Relaxed structures: amorphous Ta54Mg33Hf13 oxide

A learned potential made each cell by melting and quenching, and DFT then relaxed it at 0 K.

A cell of the glass, with its volume free (Hf4Mg11O64Ta18), relaxed in r2SCAN+rVV10:
97
Lattice="10.766 0 0 0 10.766 0 0 0 10.766" pbc="T T T"
O 2.956 4.093 0.416
O 1.219 6.274 0.496
O 5.034 2.616 0.578
Ta 6.891 9.162 0.574
Ta 10.184 2.115 0.73
O 7.364 7.417 0.859
O 1.481 9.2 0.923
O 3.535 0.06 1.016
Ta 3.282 1.839 1.06
O 9.018 5.402 1.071
Ta 3.276 8.873 1.428
O 6.456 4.954 1.546
O 5.264 9.123 1.456
O 9.812 8.73 1.632
O 1.476 1.843 1.936
Mg 2.471 5.422 1.902
O 7.592 10.317 1.986
Ta 5.519 3.55 2.325
O 6.888 2.203 2.49
Mg 7.827 6.168 2.547
O 9.716 1.561 2.565
O 2.849 7.321 2.575
O 4.104 2.13 2.836
O 0.912 4.478 2.831
O 4.14 4.848 3.034
Ta 7.745 0.805 3.392
Ta 9.898 8.748 3.447
O 3.317 9.616 3.524
Ta 0.924 1.243 3.649
O 0.531 10.212 3.728
O 8.434 7.627 3.752
O 8.913 4.844 3.945
O 5.93 7.358 4.024
O 0.539 7.578 4.02
Mg 4.247 0.592 4.183
O 6.242 4.034 4.173
O 6.218 10.726 4.232
Ta 2.365 8.17 4.35
Ta 10.731 4.365 4.363
O 8.752 10.068 4.384
Hf 5.028 5.733 4.645
O 2.412 1.4 4.717
O 8.063 2.095 4.899
O 0.073 2.472 4.882
Hf 6.964 8.821 4.924
O 3.377 6.877 5.264
Ta 7.784 3.871 5.413
O 1.144 5.165 5.569
O 1.896 9.111 5.941
O 6.943 5.695 5.965
O 4.613 1.172 6.191
O 9.573 4.094 6.302
O 5.398 9.107 6.332
O 8.07 8.107 6.426
O 4.622 4.904 6.482
Mg 2.906 2.082 6.761
Mg 10.764 1.841 6.957
O 7.414 10.569 6.98
O 7.099 3.461 7.156
Mg 3.344 6.187 7.243
O 10.49 6.952 7.184
O 1.545 0.646 7.264
Ta 5.486 10.73 7.277
Hf 0.268 5.023 7.401
O 1.227 3.192 7.73
Ta 6.192 5.262 7.728
Ta 2.198 9.68 7.731
Ta 8.979 7.676 7.955
O 3.001 7.907 7.981
O 9.236 1.63 8.136
O 9.419 9.504 8.356
O 3.946 10.278 8.384
O 3.867 3.189 8.459
O 4.926 6.318 8.599
O 7.571 6.491 8.567
Ta 8.147 0.232 8.702
O 1.869 5.49 8.678
O 6.36 1.076 8.844
Mg 8.373 3.331 8.839
O 9.702 4.826 8.952
Mg 4.694 8.222 9.02
O 1.11 9.087 9.126
O 6.641 4.261 9.407
Mg 5.497 2.694 9.492
Ta 2.335 3.582 9.474
O 6.354 9.199 9.467
Mg 2.045 7.281 9.686
O 9.906 7.369 9.892
O 2.376 1.789 10.088
O 8.467 10.213 10.469
O 10.757 0.627 10.627
O 8.615 2.417 10.631
Mg 7.148 5.728 10.629
O 3.627 7.886 10.644
Hf 10.496 9.377 10.602
O 0.373 3.642 10.713
Ta 10.376 5.576 10.657

A cell of the glass, with its volume free (Hf5Mg11O66Ta18), relaxed in r2SCAN+rVV10:
100
Lattice="10.9667 0 0 0 10.9667 0 0 0 10.9667" pbc="T T T"
Mg 0.157 7.991 0.302
O 2.612 3.785 0.694
O 9.244 7.718 0.69
O 8.042 10.173 0.724
Mg 5.453 5.868 0.839
O 10.386 0.186 0.855
O 6.86 7.139 0.858
O 0.706 6.202 0.968
O 5.925 2.383 1.076
Hf 10.078 2.097 1.478
O 3.694 6.5 1.503
Ta 7.763 8.597 1.682
O 9.11 5.226 1.76
O 3.228 10.155 1.898
Ta 1.321 10.58 1.929
O 0.388 8.963 2.095
O 1.037 1.451 2.201
O 5.902 9.045 2.295
O 0.046 3.649 2.481
Ta 10.819 5.536 2.478
Mg 2.037 3.164 2.614
O 8.615 1.937 2.846
O 5.753 5.571 2.83
Mg 5.717 2.889 2.95
O 3.92 3.797 3.098
Ta 4.303 9.25 3.137
Ta 3.562 5.694 3.186
O 1.768 5.305 3.288
O 8.448 8.51 3.414
O 3.54 7.671 3.891
Mg 10.377 8.733 3.935
O 1.738 10.3 3.993
O 10.566 6.651 4.092
O 4.973 1.629 4.231
O 9.956 10.691 4.254
O 7.234 10.833 4.443
Ta 8.75 1.056 4.489
O 2.013 2.596 4.492
O 8.264 5.795 4.471
Ta 6.414 5.652 4.584
O 6.597 3.751 4.749
O 4.715 10.14 4.658
Mg 3.881 3.27 5.144
O 4.301 5.539 5.064
O 6.057 7.535 5.052
Mg 7.491 8.883 5.273
O 10.076 2.256 5.357
Ta 5.734 0.656 5.639
O 0.33 4.708 5.788
Ta 9.619 5.969 5.823
Ta 0.84 2.763 5.866
Ta 1.637 10.118 5.861
O 7.49 1.691 6.035
Hf 4.228 7.483 6.016
O 0.19 9.006 6.002
O 8.883 7.651 6.321
O 3.088 9.073 6.264
O 1.307 0.967 6.521
O 5.21 2.612 6.537
O 2.527 3.762 6.731
O 8.721 4.481 6.703
O 6.258 5.34 6.73
O 6.558 9.97 6.703
Ta 6.941 3.479 6.879
O 2.662 6.535 6.946
O 4.58 0.392 7.253
Ta 1.465 5.276 7.394
O 10.853 6.427 7.478
Mg 10.245 8.299 7.664
O 5.133 7.516 7.782
O 0.437 3.129 8.027
Mg 4.387 2.162 8.25
O 1.673 10.074 8.162
O 7.823 2.691 8.446
Mg 1.046 0.973 8.459
Hf 5.879 10.395 8.533
O 5.719 3.875 8.688
Ta 5.798 5.971 8.659
O 10.159 0.904 9.084
Hf 9.654 3.043 9.092
O 7.806 10.353 9.109
O 2.67 1.961 9.24
O 7.418 6.614 9.195
O 1.876 5.092 9.312
O 5.746 1.293 9.465
O 10.3 9.043 9.575
O 4.415 9.54 9.637
Ta 2.565 9.513 9.691
O 9.57 4.855 9.775
O 4.52 5.986 10.03
Ta 1.795 3.359 10.116
O 1.912 7.883 10.221
Ta 9.322 10.522 10.173
Ta 6.688 2.725 10.438
O 0.124 2.797 10.721
O 8.549 2.248 10.884
O 6.818 4.609 10.942
Mg 2.639 6.182 10.878
O 1.78 10.645 10.938
Hf 8.401 5.956 10.955

A cell of the glass, with its volume free (Hf4Mg11O64Ta18), relaxed in r2SCAN+rVV10:
97
Lattice="10.6178 0 0 0 10.6178 0 0 0 10.6178" pbc="T T T"
O 5.115 8.07 0.142
Hf 9.826 8.614 0.12
O 8.981 10.614 0.079
O 9.952 3.642 0.418
Ta 6.86 6.899 0.382
O 0.514 1.55 0.621
O 5.384 3.571 0.643
Mg 3.833 2.354 0.899
O 7.858 5.327 0.947
O 7.878 8.493 0.966
Mg 3.899 6.638 1.127
O 0.707 9.568 1.118
Ta 7.103 3.567 1.164
Hf 7.281 10.432 1.356
O 10.365 7.181 1.478
O 3.228 10.328 1.491
Ta 0.845 3.526 1.559
O 7.994 1.815 1.656
O 5.731 6.322 1.807
O 1.596 5.235 1.925
Ta 1.346 0.383 2.095
O 2.192 2.249 2.223
O 2.722 7.682 2.338
O 5.631 9.384 2.376
O 4.89 1.766 2.467
Ta 1.035 6.962 2.779
O 10.305 3.468 3.082
O 6.78 3.752 3.055
O 10.441 0.682 3.208
Mg 3.674 9.285 3.156
O 7.818 10.229 3.277
Mg 6.814 5.802 3.436
O 7.849 7.597 3.652
Mg 8.62 1.366 3.764
O 1.994 10.214 3.782
Ta 5.36 2.633 3.973
O 0.092 8.358 4.003
Ta 6.598 8.918 4.018
O 0.363 5.906 4.29
O 4.727 4.427 4.407
O 8.37 5.253 4.513
O 5.619 7.041 4.522
O 6.686 1.521 4.662
O 2.789 6.354 4.821
O 4.695 9.353 4.779
Ta 0.257 10.093 4.84
Ta 9.745 4.111 4.861
Mg 9.261 7.069 4.911
O 3.881 2.018 5.164
O 1.234 3.739 5.324
O 9.198 0.148 5.401
O 8.901 2.618 5.492
Ta 4.637 5.929 5.644
O 1.072 1.099 5.882
O 6.894 9.419 5.911
Ta 2.328 2.408 6.078
Ta 1.552 5.663 6.077
O 10.191 5.235 6.443
Hf 7.345 0.929 6.551
O 0.406 9.44 6.616
O 6.061 5.273 6.721
Ta 4.843 9.327 6.697
O 3.153 4.738 6.812
O 4.197 7.351 6.947
O 9.025 7.448 6.866
O 1.302 7.256 7.002
O 3.016 9.796 7.018
O 5.347 0.506 7.132
Mg 10.211 0.463 7.474
O 6.722 2.542 7.522
Mg 7.787 8.707 7.819
O 2.573 2.427 7.927
O 8.381 10.611 7.953
Ta 1.661 8.913 8.09
Ta 9.854 6.358 8.163
O 5.862 8.737 8.228
Hf 6.703 4.343 8.335
O 1.115 5.143 8.331
Mg 4.8 1.86 8.406
O 8.625 5.026 8.512
O 10.267 2.034 8.708
O 4.667 3.803 8.758
Mg 4.67 7.286 8.906
O 0.887 10.395 8.912
Ta 2.847 4.494 8.957
O 0.377 7.76 9.252
O 8.561 7.478 9.442
O 3.146 8.831 9.398
Mg 1.661 1.532 9.469
O 6.175 6.056 9.462
O 3.627 1.005 9.885
O 3.386 6.002 9.886
O 7.676 2.893 9.952
Ta 9.329 1.918 10.266
O 5.93 0.152 10.549
O 2.261 3.417 10.45
Ta 4.265 9.884 10.608

A cell of the glass, with its volume free (Hf4Mg11O64Ta18), relaxed in r2SCAN+rVV10:
97
Lattice="10.785 0 0 0 10.785 0 0 0 10.785" pbc="T T T"
Hf 4.911 0.988 0.315
Mg 9.267 3.68 0.421
O 2.229 5.847 0.396
O 4.101 9.944 0.476
O 8.499 10.234 0.473
O 0.797 3.422 0.721
O 3.192 1.751 1
O 8.314 2.117 0.962
O 10.224 8.449 0.995
O 5.577 3.01 1.089
Mg 0.396 5.506 1.146
O 6.28 8.678 1.051
Ta 8.121 8.194 1.53
O 6.157 0.674 1.903
O 9.439 4.953 1.932
Ta 2.114 2.9 1.968
O 3.554 4.166 2.037
O 4.248 7.091 2.006
Ta 8.349 0.579 2.055
Mg 4.401 9.048 2.141
O 2.301 9.394 2.19
O 7.154 6.699 2.322
Ta 0.713 8.64 2.443
O 10.15 0.72 2.561
Ta 3.001 5.876 2.617
O 1.259 6.854 2.579
Ta 6.196 2.471 2.943
O 8.111 9.566 2.977
O 1.366 4.489 3.22
O 9.323 7.388 3.176
O 7.019 4.185 3.263
Ta 8.405 5.512 3.389
O 1.788 1.802 3.479
Mg 5.59 6.86 3.575
O 7.676 1.537 3.704
O 5.467 8.865 3.824
O 4.738 2.281 3.951
O 0.18 9.47 4.073
O 3.834 5.944 4.277
Hf 0.088 0.99 4.437
Hf 9.105 8.781 4.706
O 9.468 4.981 4.846
Mg 3.223 1.692 5.047
O 7.019 6.362 4.955
Hf 0.706 4.433 5.135
O 2.516 8.303 5.081
O 10.4 2.696 5.225
O 3.997 10.544 5.31
Ta 5.513 9.378 5.608
O 9.436 10.741 5.554
O 1.573 0.645 5.749
O 2.475 3.69 5.785
O 7.459 9.237 5.786
Mg 3.22 6.711 5.992
O 9.654 7.456 6.009
O 5.359 4.392 6.125
O 1.245 6.145 6.065
Ta 2.359 9.75 6.151
O 5.117 7.669 6.261
Mg 8.957 3.653 6.444
Ta 6.313 5.939 6.689
O 6.15 0.141 6.828
Ta 8.1 0.198 6.929
O 3.963 1.964 6.87
O 8.133 2.006 7.093
O 0.743 9.152 7.11
Ta 3.804 3.787 7.162
O 7.863 5.097 7.298
Ta 0.263 7.375 7.296
O 10.691 4.206 7.401
O 4.015 5.788 7.657
O 3.395 9.366 7.686
Mg 5.288 1.322 8.118
O 6.548 6.92 8.448
O 5.159 3.389 8.581
O 1.764 6.892 8.579
O 8.859 10.476 8.551
O 9.863 7.486 8.719
O 2.419 4.095 8.828
Ta 0.417 3.79 9.131
Mg 8.456 6.102 9.099
O 6.022 9.649 9.222
O 3.805 0.69 9.318
O 10.005 2.435 9.535
Ta 3.134 6.022 9.536
Ta 3.132 9.71 9.592
O 6.4 1.683 9.814
O 4.029 7.8 9.813
Mg 10.028 9.206 9.846
Mg 8.382 1.129 9.906
O 1.344 9.706 9.879
O 10.319 5.142 10.044
Ta 6.045 8.053 9.964
O 7.721 4.498 10.148
Ta 6.024 3.817 10.208
O 4.907 5.348 10.292
O 7.966 7.504 10.507

A cell of the glass, with its volume free (Hf5Mg11O66Ta18), relaxed in r2SCAN+rVV10:
100
Lattice="10.7428 0 0 0 10.7428 0 0 0 10.7428" pbc="T T T"
O 1.831 2.964 0.055
O 10.59 10.247 0.101
Ta 0.788 1.303 0.231
Ta 3.564 3.89 0.166
O 5.823 3.78 0.363
Mg 4.074 0.14 0.495
Mg 8.051 6.793 0.479
O 6.525 8.2 0.456
O 7.651 1.914 0.774
O 4.205 1.996 1.147
O 9.979 7.327 1.147
Ta 6.163 2.404 1.64
Mg 2.876 8.155 1.603
O 1.386 6.478 1.809
Mg 10.437 9.254 1.827
O 4.36 9.425 1.782
O 3.263 4.246 2.045
O 8.615 9.743 2.012
O 0.843 1.444 2.065
Ta 5.709 7.872 2.185
O 7.034 6.417 2.253
O 6.181 0.607 2.496
O 9.244 4.952 2.516
O 4.143 6.925 2.515
O 1.616 9.348 2.463
Mg 2.77 2.461 2.752
Ta 10.36 6.401 2.955
O 6.64 3.557 3.063
Mg 2.7 5.747 3.17
Ta 7.74 10.573 3.325
Mg 4.736 10.489 3.513
O 6.294 8.954 3.562
O 8.705 1.335 3.724
Ta 7.577 5.068 3.705
O 10.461 8.238 3.743
Mg 10.585 1.905 3.752
O 4.23 1.722 3.875
O 1.526 2.898 4.204
O 0.81 5.649 4.196
O 8.789 6.689 4.32
Ta 1.584 9.293 4.337
O 0.304 0.008 4.503
O 2.347 7.458 4.651
O 6.171 5.703 4.808
O 3.327 9.949 4.85
O 8.392 9.67 5.006
O 8.555 4.143 5.081
O 5.804 0.159 5.31
Ta 4.895 2.044 5.616
Ta 9.308 8.077 5.629
O 10.368 2.433 5.928
O 6.548 2.759 5.993
O 3.553 3.334 5.978
O 4.813 7.932 6
O 0.559 8.632 5.972
Ta 1.632 3 6.099
Ta 1.315 6.617 6.111
O 1.739 0.955 6.313
Hf 10.484 0.422 6.448
Ta 4.558 9.692 6.519
Mg 7.469 10.607 6.502
O 1.255 4.781 6.583
Hf 6.02 6.472 6.605
Ta 8.415 3.189 6.732
O 7.827 7.384 6.729
O 10.204 6.673 6.821
O 4.27 1.019 7.131
O 8.629 1.263 7.094
O 9.328 9.487 7.242
O 7.314 4.942 7.366
O 2.482 6.912 7.475
O 6.209 9.747 7.588
O 3.217 9.571 7.8
O 9.594 4.084 7.92
O 4.886 5.359 7.877
O 1.659 2.624 8.108
Hf 2.512 0.764 8.217
O 0.464 0 8.333
Hf 8.818 5.994 8.351
O 7.186 2.843 8.641
O 5.473 7.71 8.754
Ta 6.024 4.266 9.136
Hf 3.724 6.8 9.081
Mg 0.49 3.801 9.229
Ta 9.889 9.441 9.166
O 4.345 3.158 9.277
O 0.325 7.981 9.337
O 8.495 7.92 9.38
Ta 6.591 9.183 9.472
O 8.189 10.407 9.526
Mg 8.3 1.653 9.738
O 7.408 5.516 9.82
O 2.067 5.272 9.908
O 10.232 5.55 9.858
O 10.173 2.192 10.049
O 5.47 10.46 10.05
O 2.403 0.446 10.24
O 4.501 5.57 10.423
O 2.576 7.749 10.48
Ta 0.876 6.643 10.617

A cell of the glass, with its volume free (Hf4Mg11O64Ta18), relaxed in r2SCAN+rVV10:
97
Lattice="10.6806 0 0 0 10.6806 0 0 0 10.6806" pbc="T T T"
O 5.227 1.766 0.231
O 0.009 7.783 0.302
O 9.829 2.367 0.404
Ta 3.741 5.739 0.518
O 9.8 10.244 0.526
Ta 5.971 0.221 0.651
Ta 9.152 4.206 0.776
O 8.917 6.177 0.848
O 2.585 2.54 0.911
O 1.88 10.329 0.926
Hf 1.019 1.458 1.047
O 4.778 4.402 1.188
Mg 3.529 9.187 1.182
O 7.656 0.712 1.448
O 2.226 5.305 1.474
O 4.336 7.221 1.522
O 7.637 3.803 1.629
O 4.985 10.34 2.136
O 10.403 4.235 2.287
Ta 9.543 7.236 2.301
Mg 3.454 3.386 2.436
O 8.08 8.523 2.44
Hf 9.048 10.391 2.537
O 10.613 1.102 2.718
Mg 6.208 4.372 2.763
O 2.802 8.463 2.842
O 10.524 8.981 2.846
O 0.658 6.784 3.049
Ta 1.173 4.937 3.346
O 5.66 6.085 3.501
O 4.951 2.929 3.566
O 8.744 6.22 3.624
Ta 4.085 7.165 3.642
O 1.795 2.941 3.695
O 3.081 5.112 3.857
Mg 7.039 7.454 3.889
Ta 1.3 8.587 4.127
Mg 5.241 10.481 4.131
O 5.267 8.511 4.235
O 1.696 10.384 4.378
O 8.847 10.58 4.46
Hf 0.671 1.411 4.607
O 7.155 3.921 4.559
O 6.821 1.053 4.88
Mg 9.005 4.56 5.019
O 0.394 5.035 5.044
O 2.688 7.366 5.008
O 9.597 2.496 5.2
Ta 5.884 2.728 5.178
O 4.395 1.049 5.43
Mg 2.816 3.552 5.426
O 7.792 7.693 5.686
O 0.318 8.084 5.683
Ta 8.553 1.065 5.97
O 10.444 0.28 6.208
O 1.984 1.83 6.173
O 4.623 3.64 6.392
Mg 1.424 6.525 6.374
O 5.506 6.124 6.816
O 7.362 2.479 6.855
O 2.456 4.75 6.972
O 7.985 5.025 7.033
Mg 9.723 8.873 6.952
O 7.79 10.106 7.002
Ta 3.668 0.803 7.185
Ta 7.357 6.863 7.212
O 4.571 9.587 7.37
O 3.134 7.041 7.598
O 2.269 10.297 7.624
Ta 4.208 5.191 7.732
Hf 0.789 1.046 7.814
O 0.328 3.062 7.983
O 5.475 1.028 8.052
O 9.3 1.133 8.138
O 0.418 6.092 8.056
O 8.762 7.518 8.247
Ta 6.381 10.053 8.219
O 6.159 8.104 8.299
Ta 7.346 3.659 8.428
O 2.957 1.981 8.518
O 0.042 9.436 8.576
Ta 1.16 4.525 8.703
Ta 4.016 8.222 8.734
O 5.559 4.101 8.793
O 3.034 4.64 9.497
O 4.633 6.539 9.514
O 8.451 4.719 9.572
Mg 9.773 6.491 9.608
O 7.634 2.286 9.684
O 0.562 0.858 9.824
O 7.434 10.375 9.811
Ta 9.028 0.959 9.987
O 2.584 8.428 10.006
Mg 3.849 2.772 10.067
O 4.978 9.637 10.096
O 0.24 4.75 10.296
Ta 0.755 9.314 10.282
